Relaxed structures: P-6m2 TaN(10-11) on Cmcm YGe(010)

3 cells of TaN(10-11) on 2 of YGe(010), with [01-1-1] along [101]; the film is strained by +2.7% and −2.7% in the plane and +0.1% along its normal. The learned potential PET-MAD placed the film on the substrate, for up to three pairs of terminations. DFT then relaxed up to 6 Å on each side of the interface, with the rest of the substrate held and the rest of the film rigid, and the same atoms of each slab alone.

The interface (12 Ge, 21 N, 21 Ta and 12 Y atoms), relaxed in r2SCAN+rVV10:
66
Lattice="3.9422 4.2763 0 -3.9422 4.2763 0 0 0 40.96" pbc="T T F"
Ge -2.963 4.275 6.561
Ge 0.979 4.275 6.561
Y -0.992 2.137 6.79
Y -0.992 6.414 6.79
Y -2.958 4.274 9.381
Y 0.985 4.274 9.381
Ge -0.986 2.138 10
Ge -0.986 6.414 10
Ge 0.986 2.138 11.771
Ge 0.986 6.415 11.771
Y -0.986 4.276 12.346
Y 2.957 4.276 12.346
Y 0.986 2.138 14.73
Y 0.986 6.415 14.73
Ge -0.986 4.276 15.305
Ge 2.957 4.276 15.305
Ge -2.971 4.275 17.111
Ge 1.008 4.276 17.129
Y -0.985 2.164 17.671
Y -0.986 6.386 17.668
Y -3.133 4.268 20.331
Y 1.216 4.278 20.312
Ge -0.985 2.373 20.468
Ge -0.992 6.17 20.459
Ta -0.911 1.392 22.835
Ta -0.891 4.257 22.791
Ta -0.912 7.126 22.834
N -3.126 4.259 23.053
N 0.828 2.869 23.175
N 0.828 5.646 23.17
Ta 1.295 1.406 24.683
Ta 1.29 4.258 24.717
Ta 1.295 7.11 24.682
N -0.956 1.409 25.028
N -0.96 4.258 24.995
N -0.956 7.107 25.028
Ta -0.446 2.832 26.611
Ta 3.506 4.258 26.614
Ta -0.446 5.684 26.611
N 1.238 1.407 26.918
N 1.236 4.258 26.926
N 1.238 7.109 26.918
Ta 1.758 2.832 28.512
Ta -2.184 4.258 28.512
Ta 1.758 5.683 28.512
N -0.5 2.833 28.827
N 3.442 4.258 28.827
N -0.5 5.683 28.827
Ta 0.02 1.409 30.414
Ta 0.02 4.26 30.414
Ta 0.02 7.11 30.414
N 1.684 2.833 30.695
N -2.259 4.258 30.695
N 1.684 5.684 30.695
Ta -1.728 2.835 32.316
Ta 2.214 4.26 32.316
Ta -1.728 5.686 32.316
N -0.042 1.408 32.614
N -0.042 4.259 32.614
N -0.042 7.11 32.614
Ta 0.546 2.836 34.187
Ta -3.396 4.262 34.187
Ta 0.546 5.687 34.187
N -1.875 2.833 34.425
N 2.067 4.258 34.425
N -1.875 5.684 34.425

The strained slab of P-6m2 TaN(10-11) alone (21 N and 21 Ta atoms), relaxed in r2SCAN+rVV10:
42
Lattice="3.9422 4.2763 0 -3.9422 4.2763 0 0 0 25.6" pbc="T T F"
Ta -0.912 1.408 6.986
Ta -0.911 4.259 6.986
Ta -0.912 7.11 6.986
N 0.79 2.834 7.312
N -3.153 4.259 7.312
N 0.79 5.684 7.312
Ta 1.281 1.408 8.847
Ta 1.281 4.259 8.847
Ta 1.281 7.11 8.847
N -0.971 1.408 9.13
N -0.971 4.259 9.13
N -0.971 7.11 9.13
Ta -0.464 2.834 10.754
Ta 3.478 4.259 10.754
Ta -0.464 5.685 10.754
N 1.219 1.408 11.063
N 1.219 4.259 11.063
N 1.219 7.11 11.063
Ta 1.741 2.834 12.655
Ta -2.201 4.259 12.655
Ta 1.741 5.685 12.655
N -0.518 2.834 12.969
N 3.425 4.259 12.969
N -0.518 5.685 12.969
Ta 0.002 1.41 14.557
Ta 0.002 4.261 14.557
Ta 0.002 7.112 14.557
N 1.666 2.834 14.838
N -2.276 4.26 14.838
N 1.667 5.685 14.838
Ta -1.746 2.836 16.459
Ta 2.196 4.261 16.459
Ta -1.746 5.687 16.459
N -0.06 1.409 16.756
N -0.06 4.26 16.756
N -0.06 7.111 16.756
Ta 0.529 2.838 18.33
Ta -3.413 4.263 18.33
Ta 0.529 5.689 18.33
N -1.892 2.834 18.568
N 2.05 4.259 18.568
N -1.892 5.685 18.568

The interface (12 Ge, 21 N, 21 Ta and 12 Y atoms), relaxed in r2SCAN+rVV10:
66
Lattice="3.9422 4.2763 0 -3.9422 4.2763 0 0 0 40.32" pbc="T T F"
Y -2.965 4.282 6.535
Y 0.978 4.282 6.535
Ge -0.993 2.143 6.973
Ge -0.993 6.419 6.973
Ge 0.981 2.14 8.826
Ge 0.981 6.416 8.826
Y -0.989 4.277 9.41
Y 2.953 4.277 9.41
Y 0.986 2.138 11.787
Y 0.986 6.415 11.787
Ge -0.986 4.276 12.362
Ge 2.957 4.276 12.362
Ge -2.957 4.276 14.171
Ge 0.986 4.276 14.171
Y -0.986 2.138 14.745
Y -0.986 6.415 14.745
Y -2.967 4.269 17.114
Y 0.972 4.28 17.11
Ge -1.01 2.135 17.7
Ge -0.973 6.413 17.695
Ge 0.919 2.136 19.398
Ge 0.928 6.42 19.79
Y 2.893 4.245 20.029
Y -1.041 4.306 20.035
Ta 0.911 2.161 22.135
Ta -3.047 3.539 22.262
Ta 0.896 5.061 22.258
N 2.618 3.617 22.455
N -1.324 4.981 22.456
N -1.26 2.165 22.56
Ta -0.828 3.584 24.084
Ta 3.113 5.018 24.083
Ta -0.86 6.438 24.07
N 0.857 2.162 24.385
N -3.091 3.586 24.417
N 0.851 5.015 24.417
Ta 1.372 3.586 25.997
Ta -2.571 5.015 25.997
Ta 1.37 6.438 25.999
N -0.891 3.586 26.307
N 3.051 5.014 26.307
N -0.898 6.438 26.305
Ta -0.369 2.162 27.897
Ta -0.369 5.013 27.897
Ta -0.369 7.864 27.897
N 1.314 3.588 28.212
N -2.628 5.013 28.212
N 1.314 6.439 28.212
Ta 1.834 2.164 29.799
Ta -2.108 3.589 29.799
Ta 1.834 5.015 29.799
N -0.444 2.163 30.081
N -0.444 5.014 30.081
N -0.444 7.864 30.081
Ta 0.086 0.739 31.701
Ta 0.086 3.59 31.701
Ta 0.086 6.441 31.701
N 1.772 2.163 31.999
N -2.17 3.588 31.999
N 1.772 5.014 31.999
Ta -1.582 2.166 33.572
Ta 2.361 3.591 33.572
Ta -1.582 5.017 33.572
N -0.061 0.737 33.81
N -0.061 3.588 33.81
N -0.061 6.439 33.81
